Relaxed structures from a DFT study of antisite disorder in NiSi2 (Fm-3m); long-range order parameter 0.89, where 1 is ordered and 0 random

They can include metastable forms, forms that only their symmetry keeps from distorting, and reference structures, such as a clean host or a free molecule. Many lattices were held, and may come from another functional. Learned potentials proposed many of the starting structures, and made any amorphous part.

A periodic cell (69 Ni and 138 Si atoms), relaxed in PBEsol with the lattice free:
207
Lattice="5.3513 -8.066 8.1116 -10.7917 -8.1295 -2.708 8.0698 -8.0867 -10.8648" pbc="T T T"
Si -1.381 -14.875 -12.186
Ni 2.631 -13.461 -10.874
Ni -0.017 -16.241 -10.847
Ni 5.344 -10.845 -10.83
Ni -2.633 -13.61 -10.748
Si 4.012 -14.827 -9.568
Si -1.36 -17.577 -9.523
Si 1.362 -17.579 -9.504
Si -4.065 -14.891 -9.523
Si -1.33 -14.901 -9.473
Si 1.324 -14.855 -9.535
Si -1.376 -12.172 -9.489
Si 1.304 -12.157 -9.51
Si 3.999 -12.183 -9.505
Si 6.702 -9.398 -9.532
Si 4.059 -9.506 -9.437
Ni -0.007 -18.912 -8.165
Ni -2.686 -16.238 -8.156
Ni 2.693 -16.168 -8.22
Ni -5.447 -13.522 -8.226
Ni 5.393 -13.533 -8.226
Ni -2.716 -10.791 -8.165
Ni 8.054 -10.74 -8.205
Ni 5.385 -8.075 -8.163
Ni 0.001 -13.517 -8.143
Ni 2.667 -10.84 -8.116
Si -4.076 -12.19 -6.953
Si 1.336 -17.529 -6.869
Si 4.027 -17.497 -6.861
Si -4.029 -14.807 -6.885
Si 4.038 -14.838 -6.867
Si 6.708 -12.128 -6.896
Si 3.98 -20.206 -6.758
Si -1.346 -17.583 -6.808
Si 1.354 -14.867 -6.824
Si -1.378 -14.841 -6.81
Si 6.757 -14.796 -6.837
Si 1.315 -12.155 -6.789
Si 4.055 -12.185 -6.839
Si -1.364 -12.134 -6.818
Si 9.401 -12.067 -6.827
Si -1.365 -9.432 -6.805
Si 1.321 -9.441 -6.797
Si 4.006 -9.428 -6.814
Si 6.733 -9.416 -6.829
Si 4.012 -6.752 -6.813
Si -3.996 -9.435 -6.682
Si 1.294 -20.224 -6.608
Ni 2.717 -18.747 -5.53
Ni -0.015 -16.229 -5.499
Ni 5.376 -16.159 -5.53
Ni 2.711 -13.505 -5.482
Ni -2.762 -13.434 -5.471
Ni 8.046 -13.386 -5.517
Si -5.511 -10.924 -5.488
Ni -0.037 -10.755 -5.465
Ni 5.381 -10.806 -5.518
Ni -2.652 -8.057 -5.453
Ni 2.633 -8.08 -5.458
Ni 2.597 -24.22 -5.431
Si 6.613 -17.613 -4.228
Si -1.418 -14.884 -4.19
Si 1.381 -14.935 -4.193
Si 9.356 -14.773 -4.198
Si 12.045 -14.819 -4.238
Si 6.672 -14.75 -4.223
Si 1.385 -12.077 -4.166
Ni -4.208 -9.593 -4.162
Si 3.985 -9.478 -4.183
Si 6.777 -9.509 -4.175
Si 3.987 -6.736 -4.155
Si 3.738 -4.166 -4.174
Si 1.288 -22.749 -4.12
Ni 1.301 -20.247 -4.113
Si 3.783 -20.235 -4.107
Si 6.614 -20.236 -4.136
Si 1.311 -17.679 -4.095
Si 9.359 -17.632 -4.149
Si -1.369 -17.524 -4.106
Si 4.01 -17.501 -4.137
Si 4.026 -14.856 -4.112
Si -1.407 -12.064 -4.135
Si 4.037 -12.134 -4.127
Si 6.728 -12.107 -4.093
Si 9.408 -12.102 -4.135
Si 1.266 -9.389 -4.086
Si -4.064 -6.889 -4.067
Si -1.366 -6.765 -4.056
Si -4.051 -14.724 -4.009
Si -6.852 -12.249 -3.979
Si -9.492 -9.444 -4.041
Si -6.709 -9.398 -4.011
Si -1.481 -9.438 -4.022
Si 1.309 -6.643 -4.046
Ni 1.351 -4.058 -4.024
Si -4.015 -12.051 -3.946
Ni 5.275 -18.921 -2.781
Ni 2.657 -16.206 -2.751
Si -0.009 -13.527 -2.757
Ni 5.365 -13.47 -2.771
Ni 10.634 -13.541 -2.846
Ni 2.694 -10.755 -2.767
Ni -0.104 -18.773 -2.679
Si 7.971 -16.207 -2.746
Ni -2.708 -16.147 -2.734
Ni -8.119 -10.783 -2.738
Ni 8.104 -10.789 -2.725
Ni -0.037 -8.105 -2.687
Si 5.41 -8.107 -2.721
Ni -5.506 -8.014 -2.659
Ni -2.705 -5.407 -2.747
Ni -5.415 -13.456 -2.603
Ni -2.615 -10.832 -2.587
Ni 2.753 -5.568 -2.598
Si 1.28 -20.228 -1.563
Si -4.08 -9.435 -1.503
Si 1.327 -4.062 -1.516
Si 6.607 -17.63 -1.357
Si -1.353 -17.469 -1.363
Si 1.293 -17.516 -1.367
Si 3.981 -17.545 -1.406
Si 4.013 -14.832 -1.417
Si 9.406 -14.761 -1.353
Si 1.418 -12.109 -1.367
Si 4.042 -12.146 -1.393
Si 6.743 -12.126 -1.377
Si 9.573 -12.1 -1.372
Si -9.454 -9.441 -1.373
Si 1.331 -9.43 -1.352
Si -4.106 -6.704 -1.41
Si -1.375 -6.743 -1.382
Si -4.064 -4.087 -1.378
Si -1.395 -4.073 -1.355
Si -1.418 -14.861 -1.253
Si 1.374 -14.901 -1.301
Si -4.013 -14.794 -1.346
Si 6.662 -14.743 -1.32
Si -6.762 -12.076 -1.314
Si -4.047 -12.111 -1.285
Si -6.747 -9.466 -1.344
Si 3.954 -9.477 -1.285
Si 6.793 -9.492 -1.312
Si 1.317 -6.8 -1.316
Si -6.796 -6.742 -1.314
Si -1.385 -12.147 -1.234
Si -1.351 -9.438 -1.176
Si 4.026 -6.752 -1.172
Ni 5.338 -16.185 -0.068
Ni 0.103 -10.873 -0.052
Ni -2.819 -8.007 -0.136
Ni 2.702 -13.49 -0.028
Ni 8.049 -13.427 -0.004
Ni -5.377 -10.768 0.015
Ni 5.364 -10.842 -0.009
Ni -0.022 -5.41 -0.045
Ni 0 -16.168 0.067
Ni -2.762 -13.478 0.102
Ni 2.647 -8.115 0.109
Si 6.771 -9.488 1.231
Si -1.466 -17.463 1.274
Si 4.004 -14.859 1.299
Si 6.673 -14.809 1.306
Si 9.393 -12.067 1.28
Si 3.959 -9.534 1.344
Si -3.88 -9.446 1.303
Ni -1.354 -9.401 1.339
Si -1.349 -6.93 1.313
Si -1.337 -4.09 1.33
Si 1.298 -4.008 1.26
Si -1.41 -14.81 1.4
Si 1.322 -14.789 1.365
Si -6.753 -12.251 1.371
Si 1.345 -12.164 1.366
Si 4.004 -12.152 1.353
Si -4.111 -12.123 1.411
Si -1.362 -11.973 1.367
Si 1.155 -9.442 1.392
Si 1.318 -6.686 1.366
Si -4.182 -14.757 1.471
Si 6.709 -12.146 1.517
Si 3.95 -6.659 1.489
Ni 5.27 -13.568 2.63
Ni 8.116 -10.682 2.584
Ni 2.611 -5.229 2.645
Ni -2.788 -16.206 2.696
Ni -0.049 -13.485 2.707
Ni 2.662 -10.806 2.724
Si 5.434 -8.16 2.743
Ni -5.431 -13.412 2.83
Ni -2.779 -10.863 2.773
Ni 0.1 -7.972 2.8
Si -1.353 -9.424 3.858
Si -1.448 -14.805 4.035
Si 1.327 -12.168 4.025
Ni 4.073 -6.827 3.973
Si -4.117 -14.843 4.084
Si -1.425 -12.186 4.057
Si 4.147 -12.128 4.061
Si 6.737 -9.704 4.128
Si 1.287 -9.47 4.053
Si 3.891 -9.385 4.141
Si 1.501 -6.682 4.05
Ni -0.074 -10.852 5.343
Ni -2.796 -13.506 5.44
Ni 5.214 -10.687 5.525
Ni 2.553 -8.155 5.485
Si 3.956 -9.381 6.851

A periodic cell (69 Ni and 138 Si atoms), relaxed in PBEsol with the lattice free:
207
Lattice="8.0668 8.1097 -5.4094 -10.8131 8.1513 -2.7281 -0.0045 8.0983 13.4997" pbc="T T T"
Ni -1.391 14.874 -6.76
Si -3.797 14.945 -6.699
Ni -0.119 10.897 -5.309
Ni -2.836 13.393 -5.288
Si -1.319 14.807 -4.3
Si 1.312 9.493 -4.197
Si 3.993 6.799 -4.07
Si 4.067 9.503 -4.072
Si 6.678 9.506 -4.108
Si 1.3 12.163 -4.051
Si 4.004 12.177 -4.094
Si -4.193 14.814 -4.122
Si 1.319 14.874 -4.05
Si -4.055 9.402 -4.029
Si -1.384 9.441 -4.044
Si -6.832 12.143 -4.041
Si -4.128 12.099 -3.976
Si -1.427 12.143 -3.995
Si -2.722 16.234 -2.8
Ni 2.66 5.397 -2.677
Ni -5.453 8.096 -2.677
Ni -0.019 8.118 -2.727
Ni 5.394 8.103 -2.738
Ni -8.159 10.792 -2.687
Ni 2.687 10.821 -2.726
Ni -5.519 13.504 -2.709
Ni -0.028 13.51 -2.706
Ni -2.75 10.753 -2.647
Si -1.36 4.074 -1.559
Si -4.071 4.089 -1.366
Si 1.319 6.764 -1.387
Si 4.021 6.756 -1.379
Si -9.477 9.31 -1.361
Si -6.775 9.474 -1.37
Si 1.328 9.461 -1.413
Si 4.026 9.463 -1.39
Si 6.657 9.541 -1.421
Si -6.821 12.145 -1.36
Si 1.32 12.149 -1.377
Si -4.106 12.169 -1.388
Si -1.394 12.153 -1.374
Si 3.998 12.191 -1.371
Si -4.177 14.864 -1.356
Si -1.333 14.853 -1.364
Si 1.311 14.878 -1.361
Si -4.146 17.665 -1.362
Si 1.349 4.018 -1.333
Si -6.91 6.714 -1.33
Si -4.141 6.77 -1.305
Si -1.373 6.798 -1.348
Si -4.103 9.434 -1.328
Si -1.372 9.425 -1.345
Si -1.34 17.653 -1.326
Ni -0.023 5.396 -0.07
Ni -2.762 13.564 -0.069
Ni -2.725 2.766 -0.049
Ni -5.462 5.389 0.008
Ni -2.726 8.111 0.038
Ni 2.68 8.112 -0.048
Ni -5.446 10.841 -0.032
Ni -0.026 10.782 -0.031
Ni 5.333 10.867 -0.014
Ni 2.632 13.515 -0.008
Ni -0.03 16.24 -0.008
Ni -5.497 16.283 -0.037
Ni -2.747 18.978 -0.012
Ni -7.992 8.213 0.071
Si -9.412 9.583 1.246
Si -1.373 12.218 1.227
Si 1.316 4.03 1.312
Si -1.365 4.071 1.286
Si -1.351 6.727 1.32
Si 1.36 6.703 1.288
Si 3.989 6.758 1.335
Si -4.137 9.445 1.292
Si 1.35 9.45 1.311
Si 3.995 9.474 1.321
Si -9.492 12.216 1.319
Si -6.795 12.21 1.314
Si 1.303 12.15 1.32
Si 4.003 12.195 1.346
Si 6.708 12.196 1.342
Si -4.171 12.289 1.253
Si -6.827 14.923 1.305
Si -4.116 14.94 1.298
Si -1.419 14.905 1.311
Si 1.301 14.884 1.331
Si -4.128 17.616 1.328
Si -1.386 17.59 1.338
Si 1.323 17.574 1.342
Si -1.34 20.268 1.34
Si -4.084 6.734 1.351
Si -1.297 9.389 1.424
Si -6.733 9.513 1.397
Si 3.974 14.847 1.403
Ni 0.084 8.009 2.611
Ni -0.084 13.503 2.616
Ni -0.02 2.731 2.659
Ni -2.706 5.411 2.68
Ni 2.674 5.376 2.681
Ni -5.386 8.107 2.727
Ni 2.651 10.814 2.672
Ni -8.118 10.894 2.69
Si -2.757 10.868 2.668
Ni 5.367 13.532 2.711
Ni -5.471 13.607 2.663
Ni 2.624 16.232 2.681
Ni -2.77 16.252 2.659
Ni 0.012 18.896 2.681
Si -2.768 21.739 2.769
Si -1.359 4.107 4.027
Si 1.34 6.745 4.031
Si -1.368 6.89 4.03
Si -6.763 9.482 4.027
Ni -1.437 9.539 3.965
Si 1.18 9.482 4.022
Si 3.959 9.479 4.042
Si -9.482 12.234 4.023
Si -6.777 12.215 4.026
Si 1.317 12.209 3.973
Si 3.998 12.181 4.008
Si 6.668 12.155 4.036
Si -1.409 14.846 3.979
Si -6.804 14.921 4.026
Si -4.077 14.895 4.03
Si 1.267 14.882 3.957
Si -6.764 17.557 4.001
Si -4.079 17.572 4.048
Si -1.372 17.556 4.007
Si -4.06 6.723 4.056
Si -3.987 9.387 4.124
Si -1.301 12.119 4.147
Si -4.154 12.263 4.057
Si 4.033 14.967 4.111
Si -4.039 20.136 4.086
Si -1.313 20.186 4.097
Si 1.355 17.593 4.195
Ni 2.619 13.59 5.218
Ni 5.369 16.459 5.227
Ni -5.435 10.821 5.348
Ni -0.101 16.151 5.258
Ni 2.831 19.017 5.259
Ni 0.092 21.473 5.345
Ni -0.019 5.429 5.386
Ni 2.644 8.102 5.38
Ni 5.334 10.814 5.413
Ni -2.72 13.522 5.365
Ni -8.106 13.551 5.387
Ni -5.416 16.22 5.396
Ni -2.665 18.851 5.443
Ni -2.778 7.994 5.468
Ni 0.087 10.935 5.462
Si -1.368 9.49 6.541
Si 4.009 12.41 6.592
Si 6.518 15.124 6.64
Si -1.358 6.77 6.748
Si 1.329 6.756 6.747
Si -4.095 9.438 6.708
Si 1.296 9.461 6.681
Si -6.733 12.176 6.739
Si -4.063 12.172 6.693
Si 1.357 12.356 6.666
Si -4.024 14.875 6.73
Si -1.354 14.899 6.693
Si -9.454 14.951 6.681
Si 1.5 15.111 6.662
Si 3.882 17.502 6.695
Ni 1.333 17.606 6.681
Si 1.348 20.054 6.726
Ni 4.178 14.804 6.767
Si -6.745 14.857 6.767
Si -6.751 17.492 6.821
Si -4.02 17.517 6.781
Si -1.181 17.56 6.751
Si -4.007 20.11 6.847
Si -1.359 20.419 6.784
Si -1.312 12.243 6.883
Ni -2.747 10.781 7.887
Ni -0.012 8.163 8.04
Ni 0.11 13.721 7.955
Si 2.703 10.894 8.129
Ni -5.344 13.525 8.054
Ni -2.685 16.181 8.112
Si 5.506 13.537 8.165
Ni -8.113 16.143 8.164
Ni 2.731 16.253 8.216
Ni -5.437 18.835 8.173
Si -4.059 9.533 9.31
Si -1.337 9.714 9.332
Si -1.413 6.927 9.384
Si -6.647 12.14 9.395
Si -3.819 12.199 9.389
Ni -1.349 12.232 9.4
Si -1.345 14.725 9.433
Si 1.36 14.91 9.437
Si 1.337 9.374 9.51
Si 1.089 12.29 9.454
Si -6.727 14.797 9.455
Si -4.077 14.872 9.459
Si -6.814 17.523 9.497
Si 4.091 12.157 9.615
Si -9.403 14.902 9.751
Ni 0.096 10.755 10.831
Ni -2.79 13.644 10.889
Si -1.406 9.563 12.088
Si 1.336 9.418 12.158
Ni -0.121 8.207 13.421

A periodic cell (69 Ni and 138 Si atoms), relaxed in PBEsol with the lattice free:
207
Lattice="-2.6941 -13.4568 0.0195 -10.8666 2.7208 -8.0792 5.4708 -2.6881 -13.5042" pbc="T T T"
Si -4.057 -1.359 -20.378
Si -6.82 -12.022 -20.28
Si -6.737 -9.375 -20.191
Si -6.753 -6.694 -20.162
Si -6.77 -4.027 -20.221
Ni -5.374 -2.663 -18.998
Si -5.324 -13.412 -18.922
Ni -8.128 -10.705 -18.873
Ni -5.429 -8.011 -18.79
Si -3.999 -3.965 -17.606
Si -1.262 -4.024 -17.558
Si -6.741 -3.925 -17.576
Si -4.038 -1.382 -17.582
Si -6.722 -1.294 -17.616
Si -6.749 -11.96 -17.504
Si -6.812 -9.341 -17.474
Si -4.05 -9.347 -17.469
Si -4.025 -6.656 -17.505
Si -1.313 -6.707 -17.518
Si -1.208 -1.361 -17.531
Si -9.477 -12.067 -17.387
Si -4.002 -12.003 -17.401
Si -6.782 -6.69 -17.301
Ni -5.337 -5.19 -16.273
Ni -8.036 -2.52 -16.275
Ni -5.281 0.009 -16.336
Ni -8.27 -8.092 -16.202
Ni 0.104 -5.369 -16.211
Ni -2.593 -2.653 -16.226
Ni -2.641 -13.426 -16.111
Ni -5.437 -10.639 -16.114
Ni -2.697 -8.009 -16.124
Si -7.088 -4.264 -14.962
Si -3.992 -1.261 -14.955
Si -6.928 -0.904 -15.002
Si 1.478 -9.451 -14.868
Si -1.192 -6.773 -14.874
Ni -6.717 -6.7 -14.86
Si -4.293 -6.697 -14.866
Si 1.45 -6.725 -14.861
Si -1.244 -3.979 -14.897
Si -4.023 -3.931 -14.903
Si -1.324 -14.803 -14.778
Si -4.099 -12.055 -14.826
Si -1.278 -12.107 -14.809
Si 1.406 -12.099 -14.801
Ni -9.423 -12.036 -14.816
Si -6.919 -11.996 -14.831
Si -9.495 -9.521 -14.807
Si -4.027 -9.384 -14.781
Si -1.315 -9.431 -14.849
Si -6.781 -9.165 -14.793
Si -9.375 -6.577 -14.816
Si 1.389 -4.021 -14.803
Si -1.314 -1.304 -14.804
Si -5.687 -2.592 -13.714
Ni 0.167 -8.139 -13.561
Ni 0.061 -13.472 -13.468
Ni -5.44 -13.402 -13.515
Ni -2.661 -10.799 -13.476
Ni 2.787 -10.766 -13.46
Si -2.618 -5.384 -13.459
Ni 2.767 -5.377 -13.505
Ni -8.013 -10.595 -13.384
Ni 0.014 -2.692 -13.432
Ni -8.255 -0.037 -13.392
Ni -5.295 -8.116 -13.344
Ni -8.148 -5.382 -13.29
Si -9.51 -12.031 -12.332
Si -9.546 -3.972 -12.264
Si -1.237 -9.439 -12.219
Si -6.753 -6.739 -12.218
Si -4.189 -3.959 -12.164
Si 4.09 -4.006 -12.164
Si -4.142 -1.262 -12.214
Si -1.378 -1.315 -12.171
Si 1.402 -14.804 -12.097
Si -1.331 -12.162 -12.127
Si -6.763 -12.057 -12.138
Si -4.038 -12.148 -12.117
Si 1.403 -12.111 -12.137
Si -4.026 -9.493 -12.099
Si -9.466 -9.367 -12.122
Si 1.449 -9.428 -12.107
Si -1.112 -6.804 -12.147
Si 1.502 -6.792 -12.142
Si -9.494 -6.731 -12.105
Si -4.101 -6.687 -12.055
Si -6.837 -4.044 -12.052
Si 1.42 -4.039 -12.133
Si -9.558 -1.323 -12.109
Si 1.39 -1.349 -12.098
Si -6.908 -1.248 -12.084
Si -6.695 -9.393 -12.049
Si -1.255 -4.019 -11.863
Ni 0.018 -10.776 -10.862
Ni -2.839 -2.576 -10.939
Ni -2.693 -13.51 -10.769
Ni -10.846 -10.718 -10.82
Ni -8.104 -8.068 -10.752
Ni 0.228 -5.501 -10.832
Ni -10.896 -5.345 -10.827
Ni -8.173 -2.662 -10.762
Ni 2.741 -2.669 -10.788
Ni -5.455 0.067 -10.845
Ni -5.359 -10.823 -10.728
Si -2.624 -8.057 -10.676
Ni 2.791 -8.097 -10.719
Ni -5.395 -5.337 -10.742
Si -9.498 -12.078 -9.506
Si -1.345 -12.123 -9.47
Si 1.357 -12.092 -9.488
Si 1.365 -9.428 -9.453
Si -6.709 -6.763 -9.466
Si -9.553 -6.73 -9.505
Ni -1.411 -4.083 -9.514
Si -9.572 -3.976 -9.509
Si -6.701 -3.955 -9.457
Si 1.282 -4.024 -9.453
Si -1.343 -1.557 -9.466
Si -9.534 -1.315 -9.452
Si -6.737 -1.328 -9.459
Si -4.067 -1.307 -9.482
Si -9.49 1.385 -9.502
Si -6.736 -12.154 -9.429
Si -4.012 -12.199 -9.397
Si -1.291 -9.559 -9.365
Si -6.76 -9.451 -9.431
Si -12.213 -9.396 -9.448
Si -9.474 -9.426 -9.439
Si -1.234 -6.487 -9.363
Si -3.846 -4.032 -9.421
Si -4.075 -9.518 -9.312
Si -4.134 -6.694 -9.326
Si 1.379 -1.378 -9.301
Si 1.441 -6.759 -9.247
Ni 0.02 -13.351 -8.218
Ni -8.119 -0.011 -8.164
Ni -8.094 -10.801 -8.106
Ni -0.05 -8.164 -8.146
Ni -10.86 -8.048 -8.103
Ni -10.909 -2.66 -8.079
Ni -5.336 -2.663 -8.102
Ni 0.046 -2.736 -8.071
Ni -2.658 -0.063 -8.11
Ni -2.678 -10.86 -8.018
Ni -5.432 -8.145 -8.03
Ni -2.76 -5.498 -7.953
Si -8.139 -5.361 -8.047
Si -1.344 -4.045 -6.874
Si -6.712 -12.136 -6.756
Si -9.398 -9.339 -6.8
Ni 1.402 -6.708 -6.794
Si 1.364 -4.126 -6.756
Si -3.979 -1.355 -6.751
Si -9.469 -1.334 -6.778
Si -6.742 -1.337 -6.778
Si -6.713 1.267 -6.822
Si -1.306 -12.271 -6.679
Si -4.069 -12.14 -6.707
Si -4.017 -9.464 -6.705
Si -1.301 -9.477 -6.721
Si -6.801 -9.431 -6.689
Si -4.051 -6.791 -6.666
Si -1.197 -6.773 -6.721
Si -9.579 -3.956 -6.657
Si -6.66 -3.974 -6.676
Si -4.022 -4.035 -6.727
Si -1.163 -1.341 -6.729
Ni 1.333 -1.211 -6.713
Si -6.692 -6.773 -6.644
Si -9.572 -6.733 -6.618
Ni -5.433 -10.76 -5.372
Ni 0.046 -10.783 -5.385
Ni -2.676 -8.116 -5.366
Ni -0.089 -5.307 -5.351
Ni -8.101 -2.652 -5.389
Ni -2.659 -2.675 -5.411
Ni -5.36 -0.023 -5.423
Ni -8.133 -8.034 -5.297
Ni -5.371 -5.368 -5.313
Ni -2.811 -13.332 -5.225
Si 1.328 -1.303 -4.176
Si -1.352 -6.716 -4.064
Si -1.359 -4.006 -4.052
Si -4.031 -1.351 -4.071
Si -6.773 -12.094 -4.008
Si -4.116 -12.057 -3.952
Si -1.345 -12.063 -4.013
Si -1.334 -9.451 -4.049
Si -6.774 -9.416 -4.009
Si -4.06 -9.423 -4.031
Si -6.782 -6.683 -3.976
Si -4.02 -6.738 -4.021
Si -4.002 -4.015 -4.04
Si -1.379 -1.323 -4.02
Ni -5.402 -8.078 -2.684
Ni -2.672 -5.375 -2.684
Ni -0.018 -2.661 -2.695
Ni -2.772 0.008 -2.66
Ni -2.721 -10.724 -2.642
Si -1.342 -4.015 -1.351
Si -1.378 -1.341 -1.365
Si -4.072 -12.104 -1.323
Si -1.346 -9.399 -1.334
Si -1.355 -6.744 -1.345
Ni -0.037 -0.001 -0.049
